Relaxed surfaces of Pt3Ge (I4/mcm)

Miller indices refer to the conventional cell with roughly a = 5.5 Å, c = 8.0 Å. A slab's termination, or an adsorbate's site, needn't be the most stable one. Unless it was free, the lattice is the bulk crystal's, which may come from another functional.

A (101) slab with CH3 added as an adsorbate (CGe12H3Pt36), relaxed in r2SCAN with the first 24 atoms held:
52
Lattice="-8.2965 4.8581 0 -8.2965 -4.8581 0 0 0 21.5742" pbc="T T F"
Ge -11.289 -0.119 5.937
Ge -5.758 -0.119 5.937
Ge -0.227 -0.119 5.937
Pt -10.105 -2.232 5.96
Pt -4.574 -2.232 5.96
Pt -7.34 2.626 5.96
Pt -13.753 -0.184 6.213
Pt -8.222 -0.184 6.213
Pt -2.691 -0.184 6.213
Pt -7.298 -2.838 6.36
Pt -10.063 2.02 6.36
Pt -4.532 2.02 6.36
Pt -9.355 -3.886 8.134
Pt -12.121 0.972 8.134
Pt -6.59 0.972 8.134
Pt -11.062 -1.642 8.4
Ge -8.296 -1.642 8.4
Pt -5.531 -1.642 8.4
Ge -11.062 3.216 8.4
Pt -8.296 3.216 8.4
Ge -5.531 3.216 8.4
Pt -14.886 0.603 8.667
Pt -9.355 0.603 8.667
Pt -3.824 0.603 8.667
Pt -12.772 -0.5 10.374
Pt -7.27 -0.525 10.376
Pt -1.728 -0.514 10.384
Pt -11.033 1.697 10.626
Pt -5.491 1.715 10.6
Pt -8.286 -3.185 10.672
Ge -5.707 -3.184 10.78
Ge -8.475 1.646 10.81
Ge -2.927 1.658 10.805
Pt -10.075 -1.035 10.94
Pt -4.57 -0.992 10.928
Pt -7.319 3.822 10.901
Pt -6.706 -1.975 12.779
Pt -12.23 -1.937 12.767
Pt -14.032 0.196 12.846
Pt -9.453 2.907 12.782
Pt -8.51 0.204 12.887
Pt -2.994 0.197 12.875
Ge -8.185 -4.709 13.049
Ge -10.968 0.168 13.091
Pt -6.616 2.205 13.062
Pt -12.169 2.254 13.076
Pt -9.404 -2.616 13.229
Ge -5.443 0.104 13.156
C -9.575 -2.687 15.295
H -9.956 -3.647 15.638
H -10.253 -1.895 15.604
H -8.576 -2.512 15.693
